Relaxed structures from a DFT study of these cases:
- a C vacancy with 3 N in place of 3 Si beside it near the interface of SiO2 on the polar faces of 4H-SiC
- a C vacancy near the interface of SiO2 on the polar faces of 4H-SiC

They can include metastable forms and reference structures, such as a clean host or a free molecule. Learned potentials proposed many of the starting structures, and made any amorphous part.

A periodic cell (C90H8N3O63Si117, charge +1, net moment 2 μB), relaxed in HSE06:
281
Lattice="11.0972 0 0 -0.4268 11.089 0 -0.8096 0.6209 25.9901" pbc="T T T"
C 4.039 4.638 0.533
C 4.92 1.634 0.675
C 6.132 6.87 0.741
C 3.146 7.633 0.659
C 8.25 9.042 0.735
C 10.83 0.123 0.803
C 7.943 1.058 0.766
C 1.866 2.388 0.798
C 9.992 3.061 0.828
C 7.009 3.899 0.82
C 0.95 5.309 0.759
C 9.165 6.079 0.837
C 0.16 8.299 0.845
C 5.286 9.822 0.817
C 2.297 10.569 0.796
Si 2.733 5.859 1.2
Si 3.61 2.9 1.257
Si 5.712 5.137 1.326
Si 7.012 10.336 1.304
Si 1.438 0.669 1.415
Si 6.575 2.182 1.385
Si 0.585 3.587 1.418
Si 8.715 4.33 1.422
Si 7.831 7.331 1.38
Si 4.853 8.091 1.366
Si 1.873 8.827 1.376
Si 9.958 9.51 1.41
Si 4.014 11.049 1.392
Si 9.612 1.374 1.531
Si -0.247 6.592 1.472
C 3.598 2.902 3.193
C 5.702 5.118 3.233
C 2.732 5.85 3.161
C 7.008 10.32 3.227
C 1.445 0.674 3.298
C 6.569 2.156 3.274
C 0.595 3.615 3.299
C 8.709 4.367 3.299
C -0.244 6.577 3.329
C 7.85 7.326 3.271
C 4.854 8.077 3.256
C 1.881 8.81 3.269
C 9.973 9.53 3.296
C 4.01 11.04 3.275
C 9.577 1.394 3.368
Si 2.318 4.131 3.843
Si 6.143 0.432 3.892
Si 3.161 1.183 3.883
Si 8.274 2.64 3.915
Si 5.286 3.394 3.868
Si 10.418 4.848 3.922
Si 7.409 5.6 3.889
Si 4.428 6.347 3.862
Si 1.476 7.075 3.88
Si 9.556 7.811 3.916
Si 6.567 8.582 3.868
Si 3.582 9.311 3.895
Si 0.594 10.033 3.91
Si 8.697 10.758 3.931
Si 0.185 1.901 3.951
C 6.133 0.418 5.79
C 3.158 1.176 5.793
C 0.171 1.902 5.829
C 8.267 2.638 5.796
C 5.287 3.385 5.773
C 2.319 4.13 5.757
C 10.411 4.85 5.806
C 7.409 5.599 5.795
C 4.437 6.347 5.785
C 1.472 7.071 5.784
C 9.557 7.813 5.8
C 6.564 8.579 5.776
C 3.58 9.303 5.791
C 0.595 10.038 5.811
C 8.689 10.762 5.816
Si 1.456 0.682 6.432
Si 9.543 1.403 6.412
Si 6.556 2.138 6.389
Si 3.59 2.897 6.396
Si 0.616 3.632 6.401
Si 8.694 4.36 6.407
Si 5.702 5.101 6.41
Si 2.743 5.84 6.409
Si -0.245 6.581 6.388
Si 7.836 7.337 6.388
Si 4.864 8.083 6.411
Si 1.881 8.8 6.411
Si 9.98 9.54 6.42
Si 6.98 10.293 6.441
Si 4.002 11.023 6.425
C 1.454 0.697 8.335
C 9.534 1.405 8.288
C 6.542 2.115 8.262
C 3.595 2.888 8.299
C 0.63 3.636 8.283
C 8.69 4.352 8.298
C 5.698 5.082 8.346
C 2.745 5.832 8.332
C -0.245 6.585 8.263
C 7.828 7.344 8.265
C 4.87 8.084 8.323
C 1.877 8.792 8.303
C 9.977 9.549 8.304
C 3.973 11.005 8.334
C 6.969 10.31 8.354
Si 9.128 6.122 8.839
Si 4.851 1.629 8.941
Si 10.025 3.113 8.864
Si 6.968 3.786 8.907
Si 3.987 4.567 8.94
Si 1.018 5.356 8.92
Si 6.138 6.829 8.911
Si 3.171 7.572 8.929
Si 0.159 8.305 8.91
Si 8.257 9.069 8.921
Si 2.268 10.516 8.948
Si -0.701 11.288 8.917
Si 7.823 0.966 8.973
Si 1.919 2.434 8.953
Si 5.257 9.825 9.004
C 10.067 3.115 10.718
C 9.129 6.141 10.683
N 2.074 10.453 10.695
C 6.981 3.628 10.803
C 1.035 5.355 10.822
C 6.122 6.746 10.793
C 3.176 7.567 10.825
C 0.151 8.296 10.795
C 8.234 9.103 10.811
C -0.684 11.328 10.795
C 7.789 1.128 10.928
C 2.063 2.517 10.884
N 3.901 4.482 10.905
C 5.203 9.82 10.974
Si 8.737 4.361 11.102
Si 1.51 0.686 11.343
Si 5.77 4.979 11.391
Si -0.287 6.574 11.405
Si 7.846 7.312 11.402
Si 1.857 8.83 11.376
Si 9.993 9.578 11.393
Si 9.585 1.471 11.477
N 6.924 2.262 11.521
Si 0.606 3.642 11.468
Si 2.708 5.861 11.468
Si 4.883 8.023 11.509
Si 6.981 10.392 11.474
C 3.256 3.212 11.599
C 4.524 10.876 11.747
C 8.766 4.375 12.817
C 6.704 2.224 13.045
C 3.554 2.974 13.107
C 1.507 0.668 13.17
C 5.813 5.089 13.214
C 1.897 8.818 13.234
C 4.103 10.918 13.168
C 2.793 5.871 13.332
C -0.277 6.548 13.298
C 7.9 7.285 13.285
C 10.03 9.578 13.254
C 7.056 10.302 13.334
C 9.619 1.477 13.436
C 0.566 3.643 13.391
C 4.94 8.035 13.422
Si 3.224 1.152 13.705
Si 5.342 3.389 13.713
Si 6.232 0.507 13.802
Si 8.383 2.908 13.849
Si 7.645 5.451 13.781
Si 9.605 7.835 13.836
Si 0.647 10.058 13.834
Si 10.203 4.815 13.856
Si 4.565 6.285 13.906
Si 1.431 7.102 13.864
Si 8.761 10.803 13.929
Si 0.278 1.882 13.957
Si 2.242 4.21 13.988
Si 6.681 8.55 13.972
Si 3.577 9.2 13.997
C 8.707 4.423 15.131
H 1.31 7.184 15.313
O 6.08 0.679 15.409
O 3.08 1.042 15.357
O 5.411 3.487 15.363
O 4.828 6.066 15.507
O 9.565 7.966 15.458
O 0.76 10.243 15.463
O 0.563 1.677 15.596
O 2.01 4.465 15.604
O 7.03 8.596 15.591
O 3.332 8.926 15.61
O 8.775 10.546 15.551
Si 1.69 0.567 16.112
Si 8.533 9.038 16.117
H 8.673 4.458 16.215
Si 5.192 4.743 16.384
Si 6.223 0.824 17.019
O 2.522 6.701 17.025
H 10.455 1.738 17.074
Si 2.442 5.09 17.051
Si 3.091 8.221 17.075
O 7.479 1.801 17.274
O 3.901 4.441 17.302
O 6.322 5.061 17.483
O 6.03 10.431 17.65
O 4.902 1.521 17.664
O 8.85 8.99 17.669
O 1.404 11.487 17.709
O 4.544 8.206 17.755
O 10.04 1.5 17.909
O 2.049 9.034 18.005
Si 8.643 2.15 18.346
O 1.552 4.586 18.296
O 8.792 3.771 18.461
Si 5.626 9.113 18.521
O 8.999 6.492 18.649
Si 8.45 8.004 18.882
O 6.837 8.112 18.896
Si 1.53 10.309 18.865
Si 4.553 2.226 19.094
Si 5.907 5.006 19.097
O 2.99 2.595 19.26
O 5.465 3.495 19.407
Si 8.732 5.08 19.419
H 4.876 5.978 19.447
Si 1.895 3.712 19.638
O 0.112 10.085 19.605
O 8.193 1.465 19.742
O 5.001 9.618 19.905
O 7.23 5.246 19.991
O 2.589 10.604 20.071
O 4.986 1.166 20.216
O 0.524 3.027 20.153
O 9.099 8.603 20.215
O 9.775 4.862 20.624
Si 4.124 10.762 20.604
Si -0.962 9.712 20.768
O 2.437 4.658 20.865
Si 8.684 1.165 21.25
Si -0.518 3.607 21.267
O 9.267 10.983 21.269
O 9.545 2.463 21.713
O 1.06 6.693 21.771
O -0.204 9.019 22.024
O 7.36 0.936 22.183
Si 1.657 5.239 22.172
O 4.55 10.678 22.164
O 0.41 4.214 22.466
Si 0.202 7.647 22.757
Si 5.629 11.529 23.042
O 9.977 6.814 23.239
O 2.53 5.471 23.516
O 5.199 1.552 23.821
O 1.144 7.937 24.048
O 8.824 4.483 24.154
O 4.144 3.704 24.274
O 5.057 6.008 24.35
O 3.921 8.204 24.312
O 6.659 8.255 24.335
O 6.162 10.662 24.286
O 2.614 1.6 24.408
O 9.726 2.043 24.357
O 2.368 10.136 24.378
O 8.701 10.383 24.385
O -0.017 11.271 24.375
Si 9.587 5.901 24.509
Si 3.67 5.173 24.63
Si 4.082 2.199 24.769
Si 2.423 8.579 24.794
Si 5.298 7.527 24.862
Si 7.297 9.687 24.864
Si 1.483 11.341 24.942
Si 9.613 11.643 24.927
Si 8.774 3.139 25.089
O -0.107 5.684 25.336
O 7.418 2.163 25.382
O 8.552 6.786 25.398
H 0.971 3.015 25.693
H 6.225 4.506 25.715
H -0.671 8.872 25.741
H 4.448 10.452 25.714

A periodic cell (C90H8N3O63Si117, net moment 1 μB), relaxed in HSE06:
281
Lattice="11.0972 0 0 -0.4268 11.089 0 -0.8096 0.6209 25.9901" pbc="T T T"
C 4.045 4.651 0.531
C 4.927 1.648 0.677
C 6.137 6.884 0.739
C 3.151 7.647 0.659
C 8.255 9.058 0.735
C 10.837 0.138 0.804
C 7.949 1.071 0.77
C 1.872 2.402 0.798
C 9.999 3.074 0.827
C 7.016 3.912 0.819
C 0.956 5.322 0.758
C 9.171 6.092 0.835
C 0.166 8.313 0.843
C 5.291 9.838 0.818
C 2.303 10.585 0.797
Si 2.739 5.872 1.204
Si 3.616 2.914 1.263
Si 5.718 5.15 1.329
Si 7.017 10.351 1.31
Si 1.445 0.685 1.421
Si 6.581 2.197 1.392
Si 0.592 3.601 1.422
Si 8.722 4.344 1.424
Si 7.837 7.346 1.381
Si 4.859 8.107 1.369
Si 1.879 8.842 1.379
Si 9.964 9.525 1.413
Si 4.02 11.065 1.4
Si 9.618 1.388 1.536
Si -0.241 6.606 1.471
C 3.605 2.918 3.194
C 5.71 5.134 3.23
C 2.739 5.865 3.158
C 7.014 10.337 3.228
C 1.453 0.692 3.3
C 6.575 2.172 3.277
C 0.603 3.629 3.299
C 8.719 4.38 3.296
C -0.238 6.591 3.323
C 7.858 7.343 3.265
C 4.86 8.096 3.254
C 1.888 8.829 3.267
C 9.981 9.546 3.294
C 4.016 11.058 3.279
C 9.584 1.409 3.369
Si 6.148 0.449 3.901
Si 3.169 1.203 3.898
Si 8.28 2.656 3.921
Si 5.29 3.41 3.877
Si 2.327 4.146 3.852
Si 10.429 4.862 3.927
Si 7.421 5.617 3.885
Si 4.436 6.365 3.863
Si 1.482 7.093 3.879
Si 9.565 7.826 3.916
Si 6.574 8.598 3.871
Si 3.589 9.33 3.902
Si 0.601 10.05 3.914
Si 8.704 10.773 3.936
Si 0.193 1.917 3.958
C 6.138 0.435 5.795
C 3.165 1.2 5.807
C 0.178 1.917 5.831
C 8.273 2.653 5.797
C 5.292 3.405 5.776
C 2.328 4.148 5.76
C 10.426 4.863 5.807
C 7.428 5.618 5.776
C 4.446 6.369 5.774
C 1.477 7.094 5.77
C 9.569 7.829 5.793
C 6.573 8.596 5.773
C 3.588 9.327 5.796
C 0.602 10.056 5.807
C 8.696 10.777 5.817
Si 1.462 0.697 6.443
Si 9.55 1.418 6.419
Si 6.558 2.157 6.399
Si 3.596 2.923 6.432
Si 0.631 3.643 6.416
Si 8.706 4.378 6.407
Si 5.724 5.127 6.4
Si 2.748 5.867 6.405
Si -0.233 6.596 6.39
Si 7.85 7.354 6.385
Si 4.872 8.101 6.415
Si 1.887 8.819 6.413
Si 9.989 9.554 6.423
Si 6.986 10.309 6.448
Si 4.007 11.048 6.448
C 1.457 0.707 8.335
C 9.539 1.417 8.29
C 6.544 2.136 8.267
C 3.602 2.939 8.34
C 0.646 3.636 8.299
C 8.706 4.367 8.288
C 5.734 5.119 8.293
C 2.745 5.87 8.294
C -0.231 6.594 8.26
C 7.849 7.364 8.255
C 4.879 8.108 8.32
C 1.881 8.814 8.297
C 9.986 9.56 8.3
C 6.974 10.325 8.356
C 3.976 11.04 8.363
Si 9.142 6.134 8.838
Si 10.033 3.125 8.87
Si 6.975 3.816 8.893
Si 1.041 5.362 8.92
Si 6.16 6.854 8.906
Si 3.174 7.595 8.928
Si 0.168 8.314 8.913
Si 8.267 9.083 8.924
Si -0.699 11.294 8.923
Si 7.824 0.983 8.974
Si 4.85 1.683 8.98
Si 1.934 2.426 8.994
Si 4.029 4.666 8.951
Si 5.261 9.845 9.017
Si 2.266 10.53 8.961
C 10.063 3.119 10.72
N 4.085 4.875 10.699
C 9.146 6.141 10.68
N 2.048 10.455 10.7
C 6.979 3.662 10.778
C 1.071 5.343 10.818
C 6.185 6.807 10.782
C 3.164 7.616 10.819
C 0.152 8.29 10.796
C 8.244 9.114 10.808
C -0.722 11.303 10.801
C 7.782 1.141 10.92
C 1.972 2.423 10.958
C 5.216 9.809 10.981
Si 8.726 4.364 11.093
Si 5.741 5.046 11.322
Si 1.445 0.622 11.373
Si 2.79 5.859 11.401
Si -0.265 6.557 11.398
Si 7.867 7.332 11.393
Si 1.856 8.832 11.382
Si 9.981 9.559 11.395
Si 9.572 1.472 11.476
N 6.912 2.277 11.495
Si 0.599 3.636 11.481
Si 4.888 8.02 11.49
Si 6.977 10.402 11.471
C 3.229 2.472 11.745
C 4.602 10.847 11.821
C 8.749 4.36 12.808
C 6.68 2.212 13.014
C 1.478 0.606 13.205
C 3.479 2.858 13.182
C 5.779 5.058 13.169
C 1.881 8.786 13.245
C 4.101 10.856 13.213
C 2.796 5.828 13.292
C -0.284 6.522 13.295
C 7.89 7.266 13.281
C 10.01 9.545 13.257
C 7.053 10.285 13.331
C 9.602 1.46 13.438
C 0.539 3.622 13.405
C 4.932 8.007 13.413
Si 5.298 3.346 13.665
Si 6.221 0.495 13.775
Si 3.21 1.045 13.76
Si 8.353 2.892 13.833
Si 7.608 5.426 13.755
Si 1.437 7.051 13.839
Si 9.593 7.801 13.834
Si 10.178 4.795 13.855
Si 4.552 6.25 13.878
Si 0.616 10.004 13.86
Si 8.748 10.782 13.925
Si 0.263 1.853 13.968
Si 2.225 4.173 13.973
Si 6.671 8.53 13.961
Si 3.565 9.153 13.999
C 8.67 4.407 15.119
O 5.387 3.467 15.325
H 1.337 7.123 15.292
O 6.107 0.683 15.395
O 3.062 0.902 15.409
O 4.812 6.044 15.489
O 9.556 7.939 15.461
O 0.695 10.176 15.498
O 0.552 1.638 15.613
O 1.994 4.461 15.594
O 7.021 8.579 15.588
O 3.322 8.894 15.618
O 8.768 10.529 15.552
Si 1.646 0.497 16.132
Si 8.526 9.018 16.107
H 8.626 4.441 16.203
Si 5.178 4.714 16.349
Si 6.219 0.817 17.001
Si 2.437 5.068 17.036
O 2.518 6.678 17.047
H 10.448 1.708 17.064
Si 3.086 8.196 17.078
O 7.47 1.795 17.285
O 3.895 4.414 17.286
O 6.312 5.026 17.455
O 6.017 10.425 17.646
O 4.896 1.514 17.651
O 8.845 8.979 17.664
O 1.362 11.451 17.735
O 4.539 8.19 17.762
O 10.037 1.491 17.908
O 2.051 9.007 18.024
Si 8.642 2.142 18.343
O 1.548 4.566 18.289
O 8.796 3.763 18.46
Si 5.62 9.106 18.515
O 8.998 6.487 18.652
Si 8.444 7.999 18.877
O 6.832 8.106 18.895
Si 1.522 10.278 18.879
Si 4.545 2.213 19.079
Si 5.894 4.988 19.064
O 2.981 2.577 19.262
O 5.451 3.483 19.404
Si 8.722 5.072 19.413
H 4.867 5.965 19.41
Si 1.891 3.701 19.63
O 0.107 10.052 19.624
O 8.197 1.464 19.745
O 5.002 9.608 19.906
O 7.213 5.235 19.967
O 2.582 10.582 20.085
O 4.979 1.153 20.203
O 0.517 3.025 20.154
O 9.083 8.593 20.221
O 9.756 4.854 20.629
Si 4.122 10.751 20.601
Si -0.975 9.696 20.776
O 2.433 4.65 20.858
Si 8.684 1.162 21.251
Si -0.524 3.605 21.266
O 9.259 10.973 21.275
O 9.549 2.455 21.72
O 1.065 6.693 21.77
O -0.217 9.012 22.037
O 7.358 0.941 22.181
Si 1.659 5.235 22.166
O 4.551 10.679 22.162
O 0.406 4.217 22.463
Si 0.207 7.643 22.761
Si 5.627 11.534 23.04
O 9.983 6.809 23.238
O 2.534 5.465 23.51
O 5.198 1.558 23.818
O 1.155 7.938 24.046
O 8.826 4.489 24.153
O 4.159 3.715 24.276
O 5.057 6.024 24.344
O 3.926 8.221 24.311
O 6.664 8.268 24.335
O 6.164 10.672 24.285
O 2.621 1.613 24.409
O 9.731 2.055 24.358
O 2.364 10.146 24.375
O 8.705 10.399 24.385
O -0.012 11.287 24.376
Si 9.591 5.904 24.512
Si 3.675 5.182 24.631
Si 4.088 2.211 24.773
Si 2.428 8.591 24.797
Si 5.301 7.541 24.863
Si 7.301 9.701 24.867
Si 1.487 11.355 24.945
Si 9.618 11.656 24.931
Si 8.779 3.148 25.093
O -0.102 5.693 25.336
O 7.422 2.176 25.383
O 8.555 6.793 25.394
H 0.978 3.029 25.694
H 6.233 4.517 25.715
H -0.664 8.889 25.739
H 4.452 10.472 25.716

A periodic cell (C90H8N3O63Si117, charge -1, net moment 2 μB), relaxed in HSE06:
281
Lattice="11.0972 0 0 -0.4268 11.089 0 -0.8096 0.6209 25.9901" pbc="T T T"
C 4.052 4.586 0.521
C 3.158 7.572 0.641
C 7.952 0.997 0.746
C 4.923 1.587 0.656
C 0.958 5.25 0.742
C 6.147 6.809 0.715
C 8.258 8.981 0.709
C 10.836 0.064 0.78
C 1.875 2.334 0.774
C 10.004 3.002 0.812
C 7.023 3.839 0.794
C 9.171 6.014 0.824
C 0.164 8.236 0.811
C 5.296 9.764 0.784
C 2.305 10.509 0.767
Si 3.618 2.849 1.248
Si 2.741 5.8 1.19
Si 5.728 5.077 1.314
Si 4.868 8.032 1.341
Si 1.877 8.765 1.347
Si 7.023 10.276 1.284
Si 1.445 0.612 1.39
Si 6.586 2.126 1.367
Si 0.596 3.53 1.41
Si 8.724 4.266 1.418
Si 7.842 7.27 1.365
Si 9.966 9.449 1.388
Si 4.024 10.991 1.364
Si 9.618 1.316 1.52
Si -0.241 6.532 1.453
C 2.739 5.786 3.136
C 6.58 2.101 3.246
C 3.611 2.847 3.167
C 5.718 5.054 3.21
C 7.862 7.266 3.245
C 4.87 8.011 3.215
C 1.884 8.748 3.225
C 7.023 10.261 3.194
C 4.022 10.98 3.236
C 1.448 0.618 3.262
C 0.605 3.559 3.283
C 8.718 4.301 3.288
C -0.24 6.518 3.301
C 9.982 9.47 3.265
C 9.582 1.341 3.351
Si 3.167 1.127 3.847
Si 2.332 4.067 3.841
Si 4.439 6.28 3.836
Si 6.579 8.522 3.843
Si 3.589 9.24 3.845
Si 6.16 0.378 3.86
Si 0.191 1.845 3.936
Si 8.274 2.579 3.926
Si 5.297 3.33 3.865
Si 10.425 4.792 3.915
Si 7.423 5.542 3.878
Si 1.481 7.014 3.855
Si 9.567 7.755 3.902
Si 0.603 9.974 3.881
Si 8.713 10.702 3.912
C 6.156 0.362 5.736
C 3.164 1.114 5.728
C 2.339 4.058 5.749
C 4.448 6.273 5.734
C 1.476 7.009 5.739
C 6.578 8.521 5.736
C 3.587 9.221 5.712
C 0.176 1.852 5.803
C 8.258 2.575 5.814
C 5.299 3.318 5.764
C 10.416 4.798 5.788
C 7.425 5.546 5.768
C 9.569 7.763 5.778
C 0.607 9.978 5.768
C 8.713 10.712 5.785
Si 4.013 10.947 6.311
Si 1.466 0.624 6.392
Si 9.557 1.349 6.419
Si 6.538 2.062 6.434
Si 3.61 2.806 6.413
Si 0.625 3.583 6.389
Si 8.699 4.307 6.415
Si 5.722 5.042 6.397
Si 2.75 5.784 6.385
Si -0.234 6.53 6.382
Si 7.848 7.285 6.376
Si 4.87 8.003 6.354
Si 1.893 8.735 6.369
Si 9.998 9.491 6.41
Si 7.004 10.241 6.399
C 3.999 10.891 8.133
C 7.844 7.305 8.243
C 4.879 7.991 8.233
C 1.886 8.729 8.247
C 1.467 0.64 8.268
C 9.557 1.361 8.293
C 6.493 2.022 8.34
C 3.626 2.766 8.315
C 0.632 3.602 8.252
C 8.692 4.304 8.296
C 5.726 5.032 8.293
C 2.751 5.783 8.268
C -0.233 6.547 8.251
C 10 9.514 8.288
C 7.009 10.264 8.285
Si 9.14 6.088 8.839
Si 5.291 9.724 8.836
Si 2.32 10.463 8.828
Si 1.907 2.384 8.909
Si 10.041 3.082 8.873
Si 6.955 3.732 8.927
Si 4.01 4.521 8.912
Si 1.041 5.321 8.917
Si 6.149 6.776 8.895
Si 3.182 7.514 8.902
Si 0.185 8.276 8.901
Si 8.278 9.036 8.905
Si -0.654 11.253 8.922
Si 7.843 0.919 8.982
Si 4.794 1.377 9.075
C 10.117 3.118 10.721
C 9.155 6.16 10.678
C 5.17 9.938 10.73
C 2.569 10.602 10.71
C 4.065 11.05 10.734
C 2.093 2.574 10.819
C 7.019 3.637 10.812
C 3.906 4.441 10.817
C 1.039 5.381 10.817
C 6.126 6.791 10.778
C 3.196 7.548 10.801
C 0.226 8.356 10.784
C 8.245 9.133 10.79
C -0.551 11.335 10.805
C 7.832 1.128 10.936
N 3.496 3.026 11.078
Si 8.768 4.359 11.105
Si 1.693 0.768 11.412
Si 5.718 4.955 11.4
Si -0.245 6.608 11.402
Si 7.85 7.328 11.384
Si 4.866 8.122 11.44
Si 1.983 8.868 11.395
Si 10.031 9.604 11.384
Si 6.918 10.411 11.423
Si 9.65 1.47 11.477
N 6.915 2.252 11.524
Si 0.668 3.665 11.48
Si 2.753 5.82 11.465
C 8.794 4.381 12.818
C 6.684 2.216 13.086
C 5.823 5.108 13.24
C 10.022 9.597 13.24
C 1.586 0.704 13.275
C -0.251 6.578 13.296
C 7.907 7.302 13.269
C 1.934 8.865 13.271
C 6.987 10.317 13.301
C 9.64 1.48 13.423
C 0.612 3.65 13.415
C 2.807 5.866 13.36
C 4.921 8.12 13.386
N 4.059 11.004 13.745
C 3.628 2.925 13.837
Si 8.391 2.905 13.838
Si 7.654 5.456 13.773
Si 9.611 7.848 13.821
Si 6.153 0.499 13.87
Si 5.364 3.422 13.902
Si 10.243 4.821 13.856
Si 4.569 6.329 13.889
Si 1.472 7.116 13.88
Si 6.668 8.563 13.938
Si 0.64 10.083 13.856
Si 8.726 10.819 13.895
Si 0.293 1.895 13.983
Si 3.251 1.169 14.095
Si 2.312 4.176 14.1
Si 3.597 9.316 14.057
C 8.749 4.437 15.122
H 1.314 7.226 15.327
O 6.274 0.797 15.468
O 5.8 3.684 15.521
O 4.839 6.176 15.513
O 9.544 7.977 15.451
O 0.606 10.199 15.509
O 8.73 10.553 15.525
O 0.449 1.659 15.649
O 7.003 8.604 15.572
O 2.95 0.894 15.704
O 1.853 4.608 15.666
O 3.328 8.949 15.65
Si 8.504 9.045 16.093
Si 1.49 0.501 16.237
H 8.71 4.472 16.207
Si 5.259 4.898 16.435
Si 6.271 0.897 17.064
H 10.427 1.836 17.091
Si 2.437 5.153 17.063
O 2.526 6.763 17.115
Si 3.095 8.272 17.107
O 3.907 4.494 17.241
O 7.489 1.887 17.395
O 6.266 5.326 17.63
O 4.928 1.565 17.7
O 8.813 9.002 17.66
O 6.061 10.494 17.691
O 4.551 8.265 17.786
O 1.129 11.462 17.847
O 10.065 1.631 17.962
O 2.079 9.097 18.068
Si 8.661 2.227 18.428
O 1.586 4.659 18.352
Si 5.617 9.183 18.542
O 8.758 3.845 18.58
O 8.973 6.549 18.739
Si 8.414 8.063 18.905
Si 1.483 10.315 18.947
O 6.808 8.173 18.954
Si 4.559 2.293 19.101
Si 5.864 5.121 19.212
O 2.985 2.628 19.265
O 5.445 3.581 19.42
Si 8.693 5.152 19.524
Si 1.906 3.753 19.654
H 4.813 6.031 19.661
O 0.115 9.998 19.737
O 8.238 1.486 19.808
O 4.97 9.698 19.916
O 7.197 5.32 20.118
O 2.557 10.685 20.128
O 0.52 3.095 20.178
O 4.974 1.249 20.256
O 9.019 8.675 20.259
Si 4.103 10.841 20.619
O 9.757 4.923 20.716
O 2.468 4.663 20.907
Si -1.001 9.707 20.858
Si 8.714 1.198 21.312
Si -0.513 3.657 21.303
O 9.296 11.018 21.369
O 9.566 2.505 21.762
O 1.058 6.701 21.777
O -0.287 8.985 22.12
O 7.383 0.966 22.231
Si 1.674 5.255 22.191
O 4.546 10.725 22.176
O 0.43 4.235 22.507
Si 0.175 7.606 22.786
Si 5.647 11.533 23.059
O 9.963 6.745 23.238
O 2.541 5.51 23.532
O 5.239 1.553 23.861
O 8.829 4.409 24.134
O 1.121 7.883 24.075
O 4.068 3.657 24.233
O 9.752 1.983 24.343
O 5.081 5.939 24.336
O 3.923 8.125 24.291
O 6.661 8.205 24.303
O 6.166 10.612 24.269
O 2.629 1.522 24.376
O 2.377 10.063 24.352
O 8.704 10.329 24.362
O -0.008 11.202 24.354
Si 9.582 5.825 24.502
Si 3.673 5.138 24.63
Si 4.07 2.163 24.764
Si 5.311 7.463 24.842
Si 2.43 8.51 24.786
Si 7.3 9.634 24.844
Si 1.493 11.269 24.918
Si 9.624 11.58 24.911
Si 8.793 3.072 25.079
O -0.109 5.62 25.321
O 7.445 2.093 25.363
O 8.532 6.699 25.381
H 0.981 2.97 25.671
H 6.25 4.453 25.691
H -0.673 8.807 25.708
H 4.462 10.394 25.681
